Relaxed crystal structures

Mn3Ge2 (R-3m), relaxed in r2SCAN:
{"group": "R-3m", "cell": {"a": 5.215, "c": 19.206}, "sites": [["Mn", "18h", 0.1647, 0.8353, 0.4399], ["Ge", "6c", 0, 0, 0.1153], ["Ge", "6c", 0, 0, 0.332]]}

Mn3Si (I-4), relaxed in r2SCAN:
{"group": "I-4", "cell": {"a": 9.556, "c": 4.817}, "sites": [["Mn", "8g", 0.0783, 0.1123, 0.2361], ["Mn", "8g", 0.3605, 0.0452, 0.9792], ["Mn", "8g", 0.1593, 0.2112, 0.7669], ["Si", "8g", 0.3003, 0.0544, 0.4791]]}
